Relaxed structures: P63/mmc V2AlC(0001) on P-4m2 AlGaAs2(100) [zincblende (110)]

16 cells of V2AlC(0001) on 5 of AlGaAs2(100), with [11-20] along [001]; the film is strained by +0.1% and −1.5% in the plane and +0.4% along its normal. The learned potential PET-MAD placed the film on the substrate, for up to three pairs of terminations. DFT then relaxed up to 6 Å on each side of the interface, with the rest of the substrate held and the rest of the film rigid, and the same atoms of each slab alone.

The interface (62 Al, 60 As, 32 C, 30 Ga and 64 V atoms), relaxed in r2SCAN+rVV10:
248
Lattice="0 5.6719 0 -19.9796 0 0 0 0 50.4" pbc="T T F"
As -15.992 1.241 7.474
As -11.997 1.241 7.474
As -8.001 1.241 7.474
As -4.005 1.241 7.474
As -0.009 1.241 7.474
Al -17.99 2.427 8.131
Al -13.994 2.427 8.131
Al -9.998 2.427 8.131
Al -6.002 2.427 8.131
Al -2.006 2.427 8.131
Ga -15.984 0.022 9.622
Ga -11.988 0.022 9.622
Ga -7.992 0.022 9.622
Ga -3.996 0.022 9.622
Ga 0 0.022 9.622
As -17.983 4.26 9.713
As -13.987 4.26 9.713
As -9.991 4.26 9.713
As -5.995 4.26 9.713
As -1.999 4.26 9.713
As -15.986 1.405 11.688
As -11.991 1.405 11.688
As -7.995 1.405 11.688
As -3.999 1.405 11.688
As -0.003 1.405 11.688
Al -17.983 2.828 11.714
Al -13.988 2.828 11.714
Al -9.992 2.828 11.714
Al -5.996 2.828 11.714
Al -2 2.828 11.714
Ga -15.984 0 13.699
Ga -11.988 0 13.699
Ga -7.992 0 13.699
Ga -3.996 0 13.699
Ga 0 0 13.699
As -17.982 4.251 13.699
As -13.986 4.251 13.699
As -9.99 4.251 13.699
As -5.994 4.251 13.699
As -1.998 4.251 13.699
As -15.984 1.421 15.697
As -11.988 1.421 15.697
As -7.992 1.421 15.697
As -3.996 1.421 15.697
As 0 1.421 15.697
Al -17.982 2.836 15.697
Al -13.986 2.836 15.697
Al -9.99 2.836 15.697
Al -5.994 2.836 15.697
Al -1.998 2.836 15.697
Ga -15.984 0 17.695
Ga -11.988 0 17.695
Ga -7.992 0 17.695
Ga -3.996 0 17.695
Ga 0 0 17.695
As -17.982 4.251 17.695
As -13.986 4.251 17.695
As -9.99 4.251 17.695
As -5.994 4.251 17.695
As -1.998 4.251 17.695
As -15.984 1.421 19.693
As -11.988 1.421 19.693
As -7.992 1.421 19.693
As -3.996 1.421 19.693
As 0 1.421 19.693
Al -17.982 2.836 19.693
Al -13.986 2.836 19.693
Al -9.99 2.836 19.693
Al -5.994 2.836 19.693
Al -1.998 2.836 19.693
Ga -15.984 0 21.691
Ga -11.988 0 21.691
Ga -7.992 0 21.691
Ga -3.996 0 21.691
Ga 0 0 21.691
As -17.982 4.251 21.691
As -13.986 4.251 21.691
As -9.99 4.251 21.691
As -5.994 4.251 21.691
As -1.998 4.251 21.691
As -15.984 1.421 23.689
As -11.988 1.421 23.689
As -7.992 1.421 23.689
As -3.996 1.421 23.689
As 0 1.421 23.689
Al -17.982 2.836 23.689
Al -13.986 2.836 23.689
Al -9.99 2.836 23.689
Al -5.994 2.836 23.689
Al -1.998 2.836 23.689
As -9.96 4.283 25.643
Ga -16.02 5.619 25.634
Ga -12.001 5.57 25.587
Ga -7.935 5.644 25.645
Ga -3.998 0.047 25.73
Ga -0.012 0.018 25.699
As -18.019 4.243 25.695
As -14.01 4.215 25.709
As -5.953 4.238 25.728
As -2.011 4.264 25.734
As -11.967 1.306 27.518
Al -10.046 2.76 27.511
As -16.018 1.398 27.568
As -8.003 1.462 27.556
Al -13.963 2.683 27.629
As -19.957 1.47 27.69
Al -17.949 2.894 27.741
As -4.043 1.474 27.769
Al -6.063 2.927 27.819
Al -2.003 2.869 27.773
Ga -19.812 0.309 29.797
Ga -15.862 0.602 29.839
Ga -8.342 0.758 29.828
Ga -3.8 0.299 29.882
Ga -11.435 0.886 29.861
As -10.284 3.256 29.907
As -17.884 4.191 29.857
As -6.281 4.196 29.941
As -1.79 4.167 29.878
As -13.987 3.147 30.012
V -12.207 2.93 31.802
V -19.749 4.333 31.811
V -17.237 0.047 31.875
V -7.199 0.089 31.889
V -2.212 0.095 31.871
V -14.704 1.515 31.878
V -9.724 1.548 31.852
V -4.715 1.561 31.942
V -17.274 2.924 31.888
V -7.195 2.878 31.877
V -2.239 2.881 31.901
V -4.738 4.349 31.889
V -14.718 4.41 31.895
V -9.764 4.375 31.911
V -12.237 0.09 32.006
V -19.732 1.532 31.982
C -8.058 4.335 32.948
C -15.593 0.116 33.027
C -10.572 0.122 33.021
C -5.546 0.099 32.99
C -0.571 0.086 33.011
C -18.066 1.494 32.994
C -13.056 1.53 33.007
C -8.079 1.493 33.013
C -3.082 1.482 33.027
C -15.572 2.948 32.95
C -0.602 2.946 33.02
C -10.559 2.951 33.021
C -5.586 2.954 33.033
C -18.074 4.327 33.019
C -13.082 4.327 33.017
C -3.061 4.337 32.982
V -18.897 0.079 34.142
V -8.901 0.092 34.13
V -3.898 0.077 34.143
V -16.408 1.525 34.127
V -6.416 1.505 34.141
V -18.907 2.929 34.147
V -13.909 2.932 34.132
V -8.886 2.939 34.131
V -3.912 2.932 34.141
V -16.396 4.34 34.14
V -6.41 4.36 34.14
V -1.412 4.351 34.148
V -13.919 0.11 34.159
V -11.399 1.538 34.151
V -1.425 1.504 34.155
V -11.413 4.346 34.153
Al -17.245 0.095 36.303
Al -12.25 0.095 36.303
Al -7.255 0.095 36.303
Al -2.26 0.095 36.303
Al -19.742 1.513 36.303
Al -14.748 1.513 36.303
Al -9.753 1.513 36.303
Al -4.758 1.513 36.303
Al -17.245 2.931 36.303
Al -12.25 2.931 36.303
Al -7.255 2.931 36.303
Al -2.26 2.931 36.303
Al -19.742 4.349 36.303
Al -14.748 4.349 36.303
Al -9.753 4.349 36.303
Al -4.758 4.349 36.303
V -18.902 0.095 38.456
V -13.907 0.095 38.456
V -8.912 0.095 38.456
V -3.917 0.095 38.456
V -16.404 1.513 38.456
V -11.41 1.513 38.456
V -6.415 1.513 38.456
V -1.42 1.513 38.456
V -18.902 2.931 38.456
V -13.907 2.931 38.456
V -8.912 2.931 38.456
V -3.917 2.931 38.456
V -16.404 4.349 38.456
V -11.41 4.349 38.456
V -6.415 4.349 38.456
V -1.42 4.349 38.456
C -15.57 0.096 39.598
C -10.575 0.096 39.598
C -5.58 0.096 39.598
C -0.585 0.096 39.598
C -18.067 1.514 39.598
C -13.072 1.514 39.598
C -8.078 1.514 39.598
C -3.083 1.514 39.598
C -15.57 2.931 39.598
C -10.575 2.931 39.598
C -5.58 2.931 39.598
C -0.585 2.931 39.598
C -18.067 4.349 39.598
C -13.072 4.349 39.598
C -8.078 4.349 39.598
C -3.083 4.349 39.598
V -17.231 0.095 40.727
V -12.236 0.095 40.727
V -7.241 0.095 40.727
V -2.246 0.095 40.727
V -19.729 1.513 40.727
V -14.734 1.513 40.727
V -9.739 1.513 40.727
V -4.744 1.513 40.727
V -17.231 2.931 40.727
V -12.236 2.931 40.727
V -7.241 2.931 40.727
V -2.246 2.931 40.727
V -19.729 4.349 40.727
V -14.734 4.349 40.727
V -9.739 4.349 40.727
V -4.744 4.349 40.727
Al -18.885 0.098 42.935
Al -13.89 0.098 42.935
Al -8.895 0.098 42.935
Al -3.9 0.098 42.935
Al -16.387 1.516 42.935
Al -11.392 1.516 42.935
Al -6.397 1.516 42.935
Al -1.403 1.516 42.935
Al -18.885 2.934 42.935
Al -13.89 2.934 42.935
Al -8.895 2.934 42.935
Al -3.9 2.934 42.935
Al -16.387 4.352 42.935
Al -11.392 4.352 42.935
Al -6.397 4.352 42.935
Al -1.403 4.352 42.935

The strained slab of P63/mmc V2AlC(0001) alone (32 Al, 32 C and 64 V atoms), relaxed in r2SCAN+rVV10:
128
Lattice="0 5.6719 0 -19.9796 0 0 0 0 25.6" pbc="T T F"
V -17.228 0.089 7.293
V -12.233 0.089 7.294
V -7.239 0.089 7.293
V -2.245 0.088 7.294
V -19.725 1.507 7.293
V -14.731 1.508 7.293
V -9.737 1.507 7.293
V -4.742 1.506 7.293
V -17.229 2.924 7.293
V -12.234 2.924 7.293
V -7.239 2.924 7.293
V -2.244 2.925 7.294
V -19.726 4.343 7.293
V -14.731 4.342 7.293
V -9.735 4.342 7.293
V -4.741 4.343 7.293
C -15.569 0.089 8.347
C -10.575 0.089 8.348
C -5.58 0.089 8.347
C -0.585 0.089 8.347
C -18.067 1.507 8.348
C -13.072 1.507 8.347
C -8.078 1.507 8.348
C -3.083 1.507 8.347
C -15.57 2.925 8.348
C -10.575 2.925 8.347
C -5.58 2.925 8.347
C -0.585 2.925 8.347
C -18.067 4.343 8.347
C -13.072 4.343 8.347
C -8.077 4.343 8.348
C -3.083 4.342 8.348
V -18.903 0.089 9.505
V -13.908 0.089 9.505
V -8.913 0.089 9.505
V -3.918 0.089 9.505
V -16.405 1.507 9.505
V -11.411 1.507 9.505
V -6.416 1.507 9.505
V -1.421 1.507 9.505
V -18.903 2.925 9.505
V -13.908 2.925 9.505
V -8.913 2.925 9.505
V -3.918 2.925 9.505
V -16.405 4.343 9.505
V -11.411 4.342 9.505
V -6.416 4.343 9.505
V -1.42 4.343 9.505
Al -17.249 0.089 11.674
Al -12.254 0.089 11.674
Al -7.259 0.089 11.674
Al -2.264 0.089 11.674
Al -19.747 1.507 11.674
Al -14.752 1.507 11.674
Al -9.757 1.507 11.674
Al -4.762 1.507 11.674
Al -17.249 2.925 11.674
Al -12.254 2.925 11.674
Al -7.259 2.925 11.674
Al -2.264 2.925 11.674
Al -19.747 4.343 11.674
Al -14.752 4.343 11.674
Al -9.757 4.343 11.674
Al -4.762 4.343 11.674
V -18.906 0.089 13.827
V -13.911 0.089 13.827
V -8.916 0.089 13.827
V -3.921 0.089 13.827
V -16.409 1.507 13.827
V -11.414 1.507 13.827
V -6.419 1.507 13.827
V -1.424 1.507 13.827
V -18.906 2.925 13.827
V -13.911 2.925 13.827
V -8.916 2.925 13.827
V -3.921 2.925 13.827
V -16.409 4.343 13.827
V -11.414 4.343 13.827
V -6.419 4.343 13.827
V -1.424 4.343 13.827
C -15.574 0.09 14.969
C -10.579 0.09 14.969
C -5.584 0.09 14.969
C -0.589 0.09 14.969
C -18.071 1.508 14.969
C -13.076 1.508 14.969
C -8.082 1.508 14.969
C -3.087 1.508 14.969
C -15.574 2.925 14.969
C -10.579 2.925 14.969
C -5.584 2.925 14.969
C -0.589 2.925 14.969
C -18.071 4.343 14.969
C -13.076 4.343 14.969
C -8.082 4.343 14.969
C -3.087 4.343 14.969
V -17.235 0.089 16.098
V -12.24 0.089 16.098
V -7.245 0.089 16.098
V -2.25 0.089 16.098
V -19.733 1.507 16.098
V -14.738 1.507 16.098
V -9.743 1.507 16.098
V -4.748 1.507 16.098
V -17.235 2.925 16.098
V -12.24 2.925 16.098
V -7.245 2.925 16.098
V -2.25 2.925 16.098
V -19.733 4.343 16.098
V -14.738 4.343 16.098
V -9.743 4.343 16.098
V -4.748 4.343 16.098
Al -18.889 0.092 18.306
Al -13.894 0.092 18.306
Al -8.899 0.092 18.306
Al -3.904 0.092 18.306
Al -16.391 1.51 18.306
Al -11.396 1.51 18.306
Al -6.401 1.51 18.306
Al -1.406 1.51 18.306
Al -18.889 2.928 18.306
Al -13.894 2.928 18.306
Al -8.899 2.928 18.306
Al -3.904 2.928 18.306
Al -16.391 4.346 18.306
Al -11.396 4.346 18.306
Al -6.401 4.346 18.306
Al -1.406 4.346 18.306

The interface (62 Al, 60 As, 32 C, 30 Ga and 64 V atoms), relaxed in r2SCAN+rVV10:
248
Lattice="0 5.6719 0 -19.9796 0 0 0 0 50.4" pbc="T T F"
As -17.985 4.082 7.465
As -13.989 4.082 7.465
As -9.993 4.082 7.465
As -5.997 4.082 7.465
As -2.001 4.082 7.465
Ga -15.986 5.254 8.156
Ga -11.991 5.254 8.156
Ga -7.995 5.254 8.156
Ga -3.999 5.254 8.156
Ga -0.003 5.254 8.156
Al -17.982 2.846 9.596
Al -13.986 2.846 9.596
Al -9.99 2.846 9.596
Al -5.994 2.846 9.596
Al -1.998 2.846 9.596
As -15.986 1.431 9.714
As -11.99 1.431 9.714
As -7.994 1.431 9.714
As -3.998 1.431 9.714
As -0.002 1.431 9.714
As -17.979 4.216 11.668
As -13.983 4.216 11.668
As -9.987 4.216 11.668
As -5.991 4.216 11.668
As -1.995 4.216 11.668
Ga -19.976 5.653 11.712
Ga -15.98 5.653 11.712
Ga -11.984 5.653 11.712
Ga -7.988 5.653 11.712
Ga -3.992 5.653 11.712
As -15.984 1.421 13.69
As -11.988 1.421 13.69
As -7.992 1.421 13.69
As -3.996 1.421 13.69
As 0 1.421 13.69
Al -17.982 2.836 13.69
Al -13.986 2.836 13.69
Al -9.99 2.836 13.69
Al -5.994 2.836 13.69
Al -1.998 2.836 13.69
Ga -15.984 0 15.688
Ga -11.988 0 15.688
Ga -7.992 0 15.688
Ga -3.996 0 15.688
Ga 0 0 15.688
As -17.982 4.251 15.688
As -13.986 4.251 15.688
As -9.99 4.251 15.688
As -5.994 4.251 15.688
As -1.998 4.251 15.688
As -15.984 1.421 17.686
As -11.988 1.421 17.686
As -7.992 1.421 17.686
As -3.996 1.421 17.686
As 0 1.421 17.686
Al -17.982 2.836 17.686
Al -13.986 2.836 17.686
Al -9.99 2.836 17.686
Al -5.994 2.836 17.686
Al -1.998 2.836 17.686
Ga -15.984 0 19.684
Ga -11.988 0 19.684
Ga -7.992 0 19.684
Ga -3.996 0 19.684
Ga 0 0 19.684
As -17.982 4.251 19.684
As -13.986 4.251 19.684
As -9.99 4.251 19.684
As -5.994 4.251 19.684
As -1.998 4.251 19.684
As -15.984 1.421 21.682
As -11.988 1.421 21.682
As -7.992 1.421 21.682
As -3.996 1.421 21.682
As 0 1.421 21.682
Al -17.982 2.836 21.682
Al -13.986 2.836 21.682
Al -9.99 2.836 21.682
Al -5.994 2.836 21.682
Al -1.998 2.836 21.682
Ga -15.984 0 23.68
Ga -11.988 0 23.68
Ga -7.992 0 23.68
Ga -3.996 0 23.68
Ga 0 0 23.68
As -17.982 4.251 23.68
As -13.986 4.251 23.68
As -9.99 4.251 23.68
As -5.994 4.251 23.68
As -1.998 4.251 23.68
As -3.968 1.455 25.625
Al -6.012 2.738 25.587
Al -10.019 2.789 25.628
Al -1.943 2.812 25.638
As -19.946 1.411 25.705
As -15.999 1.44 25.724
As -12.013 1.412 25.68
As -8.017 1.382 25.695
Al -17.989 2.89 25.732
Al -13.993 2.854 25.701
As -5.981 4.127 27.527
Ga -4.042 5.586 27.474
As -10.009 4.179 27.596
As -2.018 4.251 27.579
Ga -7.98 5.518 27.608
Ga -11.938 0.041 27.72
As -13.96 4.314 27.689
Ga -15.991 0.036 27.762
Ga -0.084 0.089 27.794
As -18.037 4.31 27.777
Al -13.781 3.107 29.78
Al -9.737 3.225 29.823
Al -2.434 3.438 29.819
As -4.196 0.431 29.899
As -15.746 1.355 29.887
As -11.901 1.364 29.852
As -0.248 1.41 29.926
Al -17.9 3.01 29.853
Al -5.461 3.863 29.875
As -8.022 0.311 30.004
V -6.206 0.128 31.799
V -13.762 1.503 31.838
V -16.217 0.063 31.914
V -11.286 0.108 31.899
V -1.182 0.078 31.879
V -18.723 1.532 31.929
V -8.712 1.595 31.905
V -3.764 1.593 31.901
V -11.25 2.913 31.886
V -16.197 2.954 31.878
V -1.179 2.955 31.911
V -8.709 4.379 31.89
V -3.718 4.415 31.856
V -6.238 2.959 32.041
V -18.686 4.41 31.971
V -13.737 4.384 32.003
C -14.587 0.128 33.045
C -9.579 0.137 32.961
C -4.556 0.15 33.022
C -17.043 1.522 33
C -12.077 1.512 33.031
C -7.083 1.516 33.038
C -2.055 1.532 32.955
C -14.555 2.938 33.032
C -19.521 2.958 33.032
C -9.591 2.973 33.037
C -4.568 2.996 33.04
C -17.057 4.338 33.048
C -12.068 4.353 33.015
C -7.061 4.402 33.024
C -2.072 4.363 33.017
C -19.564 0.136 33.058
V -7.913 0.123 34.144
V -2.884 0.136 34.137
V -2.902 2.959 34.14
V -10.41 4.384 34.14
V -17.891 0.116 34.164
V -12.908 0.114 34.165
V -15.395 1.536 34.168
V -10.397 1.528 34.151
V -5.407 1.538 34.164
V -0.415 1.546 34.164
V -17.875 2.935 34.169
V -12.896 2.932 34.158
V -7.923 2.973 34.176
V -15.409 4.357 34.175
V -5.396 4.41 34.164
V -0.42 4.369 34.163
Al -16.241 0.12 36.319
Al -11.246 0.12 36.319
Al -6.251 0.12 36.319
Al -1.256 0.12 36.319
Al -18.738 1.538 36.319
Al -13.743 1.538 36.319
Al -8.748 1.538 36.319
Al -3.754 1.538 36.319
Al -16.241 2.956 36.319
Al -11.246 2.956 36.319
Al -6.251 2.956 36.319
Al -1.256 2.956 36.319
Al -18.738 4.374 36.319
Al -13.743 4.374 36.319
Al -8.748 4.374 36.319
Al -3.754 4.374 36.319
V -17.898 0.12 38.472
V -12.903 0.12 38.472
V -7.908 0.12 38.472
V -2.913 0.12 38.472
V -15.4 1.538 38.472
V -10.405 1.538 38.472
V -5.41 1.538 38.472
V -0.416 1.538 38.472
V -17.898 2.956 38.472
V -12.903 2.956 38.472
V -7.908 2.956 38.472
V -2.913 2.956 38.472
V -15.4 4.374 38.472
V -10.405 4.374 38.472
V -5.41 4.374 38.472
V -0.416 4.374 38.472
C -19.561 0.121 39.614
C -14.566 0.121 39.614
C -9.571 0.121 39.614
C -4.576 0.121 39.614
C -17.063 1.539 39.614
C -12.068 1.539 39.614
C -7.073 1.539 39.614
C -2.078 1.539 39.614
C -19.561 2.957 39.614
C -14.566 2.957 39.614
C -9.571 2.957 39.614
C -4.576 2.957 39.614
C -17.063 4.375 39.614
C -12.068 4.375 39.614
C -7.073 4.375 39.614
C -2.078 4.375 39.614
V -16.227 0.12 40.743
V -11.232 0.12 40.743
V -6.237 0.12 40.743
V -1.242 0.12 40.743
V -18.724 1.538 40.743
V -13.729 1.538 40.743
V -8.735 1.538 40.743
V -3.74 1.538 40.743
V -16.227 2.956 40.743
V -11.232 2.956 40.743
V -6.237 2.956 40.743
V -1.242 2.956 40.743
V -18.724 4.374 40.743
V -13.729 4.374 40.743
V -8.735 4.374 40.743
V -3.74 4.374 40.743
Al -17.881 0.123 42.952
Al -12.886 0.123 42.952
Al -7.891 0.123 42.952
Al -2.896 0.123 42.952
Al -15.383 1.541 42.952
Al -10.388 1.541 42.952
Al -5.393 1.541 42.952
Al -0.398 1.541 42.952
Al -17.881 2.959 42.952
Al -12.886 2.959 42.952
Al -7.891 2.959 42.952
Al -2.896 2.959 42.952
Al -15.383 4.377 42.952
Al -10.388 4.377 42.952
Al -5.393 4.377 42.952
Al -0.398 4.377 42.952
